Relaxed surfaces of Ba13Ta16O48 (P-6m2)

Miller indices refer to the conventional cell with roughly a = 11.6 Å, c = 9.7 Å. A slab's termination, or an adsorbate's site, needn't be the most stable one. Unless it was free, the lattice is the bulk crystal's, which may come from another functional.

A (10-10) slab (13 Ba, 48 O and 16 Ta atoms), relaxed in r2SCAN with the first 30 atoms held:
77
Lattice="9.6144 0 0 0 11.8332 0 0 0 26.1161" pbc="T T F"
O 4.807 2.989 11.161
O 4.807 8.844 11.161
Ba 4.807 0 11.282
Ta 1.262 0 11.369
Ta 8.353 0 11.369
Ta 1.246 5.917 11.365
Ba 4.807 5.917 11.365
Ta 8.369 5.917 11.365
O 0 1.461 12.09
O 0 10.373 12.09
O 0 4.499 12.183
O 0 7.334 12.183
O 2.432 0 13.064
O 7.182 0 13.064
Ba 2.138 2.916 13.098
Ba 7.476 2.916 13.098
O 2.384 5.917 13.084
O 7.23 5.917 13.084
Ba 2.138 8.918 13.098
Ba 7.476 8.918 13.098
O 4.807 1.289 14.037
O 4.807 4.63 14.003
O 4.807 7.203 14.003
O 4.807 10.544 14.037
Ta 3.39 0 14.781
Ta 6.225 0 14.781
Ta 3.407 5.917 14.801
Ta 6.207 5.917 14.801
O 0 3.061 14.862
O 0 8.772 14.862
Ba 2.89 5.917 7.93
O 2.151 3.288 8.11
O 2.151 8.545 8.11
O 4.777 1.732 8.943
O 4.777 10.101 8.943
O 4.682 4.325 9.014
O 4.682 7.509 9.014
Ta 3.311 2.926 9.48
Ta 3.311 8.908 9.48
Ba 9.61 2.92 9.635
Ba 9.61 8.913 9.635
O 0.05 5.917 9.736
O 9.613 0 9.778
Ta 6.095 2.961 9.815
Ta 6.095 8.872 9.815
O 7.215 1.529 10.49
O 7.252 4.381 10.506
O 7.252 7.453 10.506
O 7.215 10.304 10.49
O 2.374 1.545 10.567
O 2.379 4.393 10.609
O 2.379 7.441 10.609
O 2.374 10.288 10.567
Ba 0.018 5.917 15.123
O 2.455 1.519 15.532
O 7.209 1.52 15.483
O 2.455 10.315 15.532
O 7.209 10.313 15.483
O 2.4 4.427 15.552
O 7.191 4.398 15.558
O 2.4 7.406 15.552
O 7.191 7.435 15.558
O 4.829 5.917 16.244
O 4.88 0 16.277
Ba 4.767 2.947 16.361
Ba 4.767 8.886 16.361
Ta 1.113 2.871 16.473
Ta 1.113 8.962 16.473
Ta 8.198 2.956 16.595
Ta 8.198 8.878 16.595
O 9.6 1.561 17.326
O 0.031 4.269 17.26
O 0.031 7.564 17.26
O 9.6 10.273 17.326
O 7.013 2.594 17.976
O 7.013 9.239 17.976
Ba 7.757 0 18.22

A (10-10) slab (13 Ba, 48 O and 16 Ta atoms), relaxed in r2SCAN with the first 28 atoms held:
77
Lattice="9.6144 0 0 0 11.8332 0 0 0 25.2917" pbc="T T F"
O 2.401 1.537 10.574
O 7.214 1.537 10.574
O 2.401 10.296 10.574
O 7.214 10.296 10.574
O 4.807 2.989 11.161
O 4.807 8.844 11.161
Ba 4.807 0 11.282
Ta 1.262 0 11.369
Ta 8.353 0 11.369
Ta 1.246 5.917 11.365
Ba 4.807 5.917 11.365
Ta 8.369 5.917 11.365
O 0 1.461 12.09
O 0 10.373 12.09
O 0 4.499 12.183
O 0 7.334 12.183
O 2.432 0 13.064
O 7.182 0 13.064
Ba 2.138 2.916 13.098
Ba 7.476 2.916 13.098
O 2.384 5.917 13.084
O 7.23 5.917 13.084
Ba 2.138 8.918 13.098
Ba 7.476 8.918 13.098
O 4.807 1.289 14.037
O 4.807 4.63 14.003
O 4.807 7.203 14.003
O 4.807 10.544 14.037
Ba 2.695 5.917 8.118
Ba 6.919 5.917 8.118
O 2.249 3.308 8.197
O 7.366 3.308 8.197
O 2.249 8.525 8.197
O 7.366 8.525 8.197
O 4.807 1.745 8.928
O 4.807 10.088 8.928
O 4.807 4.381 8.971
O 4.807 7.452 8.971
Ba 0 2.79 9.47
Ba 0 9.043 9.47
Ta 3.395 2.925 9.617
Ta 6.219 2.925 9.617
Ta 3.395 8.909 9.617
Ta 6.219 8.909 9.617
O 0 5.917 9.68
O 0 0 9.767
O 2.429 4.438 10.616
O 7.186 4.438 10.616
O 2.429 7.395 10.616
O 7.186 7.395 10.616
Ta 3.37 0 14.82
Ta 6.244 0 14.82
O 0 2.962 14.843
Ta 3.398 5.917 14.811
Ta 6.217 5.917 14.811
O 0 8.871 14.843
Ba 0 5.917 15.032
O 2.448 1.532 15.566
O 7.166 1.532 15.566
O 2.41 4.41 15.563
O 7.205 4.41 15.563
O 2.41 7.423 15.563
O 7.205 7.423 15.563
O 2.448 10.301 15.566
O 7.166 10.301 15.566
O 4.807 0 16.242
Ba 4.807 2.962 16.219
Ba 4.807 8.871 16.219
O 4.807 5.917 16.252
Ta 1.207 2.889 16.486
Ta 8.407 2.889 16.486
Ta 1.207 8.944 16.486
Ta 8.407 8.944 16.486
O 0 4.332 17.142
O 0 7.501 17.142
O 0 1.688 17.456
O 0 10.145 17.456

A (11-20) slab (26 Ba, 96 O and 32 Ta atoms), relaxed in r2SCAN with the first 61 atoms held:
154
Lattice="9.6144 0 0 0 20.4957 0 0 0 27.6501" pbc="T T F"
O 0 1.846 12.329
Ba 4.807 3.333 12.329
Ta 1.262 3.42 12.329
Ta 8.353 3.42 12.329
O 2.432 5.115 12.329
O 7.182 5.115 12.329
Ta 3.39 6.832 12.329
Ta 6.225 6.832 12.329
O 4.807 8.321 12.329
Ba 2.138 10.199 12.329
Ba 7.476 10.199 12.329
O 0 12.027 12.329
Ta 1.246 13.664 12.329
Ba 4.807 13.664 12.329
Ta 8.369 13.664 12.329
O 2.384 15.383 12.329
O 7.23 15.383 12.329
Ta 3.407 17.1 12.329
Ta 6.207 17.1 12.329
Ba 0 17.363 12.329
O 4.807 18.526 12.329
O 4.807 6.088 13.619
O 4.807 16.302 13.616
O 0 14.482 13.747
O 0 4.14 13.79
O 2.432 7.691 13.817
O 7.182 7.691 13.817
O 2.384 12.804 13.818
O 7.23 12.804 13.818
O 2.401 17.852 13.834
O 7.214 17.852 13.834
O 2.401 2.624 13.867
O 7.214 2.624 13.867
O 0 9.443 13.93
O 0 19.573 13.928
O 4.807 0.985 14.036
O 4.807 11.231 13.97
Ba 0 1.566 15.042
Ba 2.138 5.149 15.245
Ba 7.476 5.149 15.245
O 2.401 10.267 15.204
O 7.214 10.267 15.204
O 0 17.161 15.185
Ba 4.807 18.829 15.215
Ta 3.407 1.698 15.27
Ta 6.207 1.698 15.27
O 4.807 3.211 15.318
Ta 1.262 8.538 15.284
Ta 8.353 8.538 15.284
Ta 3.407 11.946 15.305
Ta 6.207 11.946 15.305
O 4.807 13.459 15.257
Ba 2.138 15.396 15.33
Ba 7.476 15.396 15.33
Ta 1.262 18.786 15.291
Ta 8.353 18.786 15.291
O 2.401 0.019 15.371
O 7.214 0.019 15.371
O 0 6.913 15.391
Ba 4.807 8.582 15.36
Ba 0 11.814 15.533
O 0.082 19.456 8.126
O 4.89 1.061 8.227
O 9.588 9.367 8.156
O 4.824 11.256 8.192
O 2.173 2.812 8.256
O 6.9 7.494 8.288
O 7.385 12.93 8.304
O 2.21 13.044 8.286
O 6.9 17.755 8.271
Ba 9.612 11.895 9.143
Ta 8.253 18.568 9.223
O 2.552 0.057 9.32
Ta 3.427 1.985 9.285
O 9.526 6.979 9.309
Ta 8.204 8.339 9.268
Ta 3.44 12.139 9.325
Ba 6.983 15.319 9.271
Ba 2.006 15.527 9.299
Ba 6.865 5.03 9.355
Ba 1.88 5.262 9.373
Ta 1.324 8.732 9.393
O 2.464 10.284 9.366
Ta 6.253 11.894 9.363
O 9.482 17.104 9.361
Ta 1.45 19.035 9.396
O 7.326 20.442 9.386
O 4.795 3.331 9.512
Ba 4.818 8.713 9.511
O 7.247 10.223 9.495
O 4.822 13.522 9.498
Ta 6.217 1.483 9.573
Ba 4.856 18.948 9.602
Ba 0.065 1.498 9.687
O 4.834 11.245 10.746
O 0.006 19.311 10.685
O 4.866 1.084 10.809
O 7.265 2.616 10.802
O 9.613 9.16 10.758
O 2.417 2.545 10.923
O 9.605 4.129 10.854
O 2.472 7.794 10.857
O 7.157 7.787 10.936
O 0.003 14.423 10.858
O 2.38 17.904 10.871
O 7.22 17.907 10.909
O 4.825 6.106 10.985
O 2.43 12.695 10.97
O 7.195 12.722 10.972
O 4.822 16.326 10.977
O 5.079 5.882 16.55
O 4.805 11.239 16.568
O 5.045 16.15 16.562
O 4.84 0.961 16.678
O 2.402 2.608 16.747
O 7.165 2.622 16.701
O 2.393 7.542 16.734
O 0.01 9.294 16.673
O 2.418 12.906 16.701
O 7.198 12.863 16.718
O 2.488 17.914 16.711
O 9.598 19.666 16.679
O 9.55 3.908 16.779
O 7.247 7.682 16.815
O 9.566 14.45 16.769
O 7.198 17.985 16.834
Ta 6.005 6.619 17.914
Ta 5.989 16.854 17.936
O 2.463 5.147 18.116
O 4.762 8.164 18.055
Ba 4.741 13.64 18.069
O 2.349 15.475 18.126
O 4.8 18.479 18.105
Ba 7.066 0.019 18.176
Ba 4.788 3.405 18.159
Ta 1.319 3.58 18.191
O 7.272 5.138 18.157
O 0.007 12.171 18.15
O 7.168 15.356 18.236
Ba 1.867 0.101 18.344
O 9.516 1.822 18.283
Ta 8.224 3.286 18.345
Ba 9.53 6.984 18.313
Ta 8.431 13.727 18.262
Ta 1.24 13.79 18.299
Ta 3.219 6.986 18.438
Ta 3.143 17.251 18.429
O 6.952 2.36 19.337
O 4.762 5.96 19.266
O 4.687 16.248 19.264
O 9.605 4.331 19.399
O 2.081 7.64 19.625
O 2.216 18.251 19.563
O 0.003 14.326 19.716

A (10-11) slab (26 Ba, 96 O and 32 Ta atoms), relaxed in r2SCAN with the first 61 atoms held:
154
Lattice="11.8332 0 0 5.9166 14.0519 0 0 0 29.8249" pbc="T T F"
Ta 5.917 3.235 12.162
Ta 11.833 3.221 12.153
Ba 5.917 8.077 12.259
O 5.917 1.202 12.508
O 11.833 1.184 12.459
O 8.792 8.207 12.497
O 14.875 8.207 12.497
Ba 2.916 1.36 12.697
Ba 8.918 1.36 12.697
O 5.917 11.273 12.921
O 11.833 11.304 12.891
Ta 5.917 13.328 12.936
Ta 11.833 13.302 12.936
Ba 8.947 11.083 13.099
Ba 14.719 11.083 13.099
O 4.499 3.49 13.631
O 7.334 3.49 13.631
O 10.373 3.559 13.566
O 13.294 3.559 13.566
Ta 5.917 4.939 13.979
Ta 11.833 4.947 13.994
O 4.428 6.345 14.221
O 7.405 6.345 14.221
O 7.404 13.357 14.222
O 10.329 13.442 14.186
O 13.337 13.442 14.186
O 16.263 13.357 14.222
O 10.296 6.307 14.28
O 13.37 6.307 14.28
Ta 8.892 7.671 14.38
Ta 14.774 7.671 14.38
O 10.127 9.149 14.913
O 13.539 9.149 14.913
O 4.276 9.151 14.912
O 7.558 9.151 14.912
O 3.061 1.537 15.463
O 8.772 1.537 15.463
Ba 5.917 1.389 15.602
Ta 8.871 13.54 15.655
Ta 14.795 13.54 15.655
Ba 2.916 4.286 15.815
Ba 8.918 4.286 15.815
O 5.917 4.464 15.985
O 11.833 4.512 16.007
O 8.792 11.5 16.007
O 14.875 11.5 16.007
Ba 5.917 11.729 16.152
O 8.844 7.525 16.437
O 14.822 7.525 16.437
Ta 8.892 9.587 16.422
Ta 14.774 9.587 16.422
Ba 11.833 7.437 16.519
Ba 5.917 7.376 16.576
O 10.235 13.829 17.114
O 13.432 13.829 17.114
O 7.517 13.744 17.194
O 16.149 13.744 17.194
Ta 2.955 1.215 17.495
Ta 8.879 1.215 17.495
O 4.412 2.675 17.687
O 7.421 2.675 17.687
Ba 11.972 9.395 7.968
O 10.698 2.557 8.154
O 9.361 8.718 8.259
O 4.724 2.916 8.357
Ta 9.457 6.782 8.446
O 14.673 9.716 8.61
O 8.85 4.796 8.73
Ta 14.503 6.684 8.832
O 2.723 1.043 9.107
O 8.457 1.234 9.06
Ba 6.12 5.398 9.133
O 11.902 11.987 9.079
Ta 9.293 2.92 9.182
O 2.769 4.769 9.183
O 5.926 12.169 9.17
Ba 14.837 12.264 9.321
Ta 3.219 2.86 9.387
O 4.365 7.349 9.419
O 13.03 7.739 9.366
Ba 8.842 12.291 9.363
Ba 6.018 0.834 9.649
Ba 11.995 0.805 9.641
O 10.156 6.954 10.208
Ta 14.724 8.817 10.22
Ta 8.834 8.471 10.311
O 7.339 7.357 10.412
O 10.298 10.133 10.572
O 7.282 3.231 10.727
O 7.492 10.186 10.653
O 1.489 2.922 10.804
O 10.222 2.918 10.845
O 4.501 10.097 10.803
O 13.284 10.172 10.837
Ta 5.951 11.318 10.841
Ta 11.79 11.296 10.875
O 4.267 2.859 10.962
O 10.487 12.948 11.378
O 13.133 13.001 11.395
O 16.431 12.974 11.427
O 7.279 12.951 11.451
Ba 8.984 5.324 11.842
Ba 2.799 5.29 11.906
O 5.743 5.3 11.942
O 11.834 5.219 11.987
O 4.456 9.759 17.719
O 7.377 9.759 17.72
O 1.466 2.543 17.781
O 10.366 2.544 17.779
O 10.295 9.642 17.78
O 13.371 9.642 17.78
Ta 11.835 3.976 17.903
Ta 5.917 3.989 17.971
O 10.526 5.344 18.307
O 13.146 5.341 18.307
O 4.632 5.436 18.313
O 7.202 5.435 18.311
Ba 9.047 11.914 18.825
Ba 14.618 11.913 18.825
O 11.832 11.873 19.032
O 5.918 11.972 18.994
Ba 11.833 0.65 19.124
Ta 5.916 9.825 19.173
Ta 11.833 9.765 19.174
O 11.834 7.768 19.42
O 5.916 7.867 19.441
O 2.912 0.704 19.518
O 8.92 0.704 19.517
O 11.832 3.784 19.929
O 5.917 3.888 19.95
Ta 11.832 5.849 20.055
Ta 5.915 5.938 20.052
Ba 8.897 7.952 20.252
Ba 14.766 7.951 20.253
Ba 3.007 3.901 20.391
Ba 8.825 3.901 20.391
O 4.507 10.237 20.621
O 7.324 10.236 20.622
O 10.438 10.15 20.623
O 13.228 10.151 20.622
Ta 5.916 11.615 20.898
Ta 11.833 11.583 20.908
O 4.423 6.039 21.107
O 7.411 6.039 21.104
O 10.339 5.975 21.103
O 13.327 5.974 21.1
Ta 3 0.093 21.288
Ta 8.832 0.093 21.287
O 7.331 13.107 21.298
O 16.335 13.107 21.297
O 10.361 12.925 21.381
O 13.305 12.925 21.381
O 2.989 1.614 22.211
O 8.843 1.614 22.21
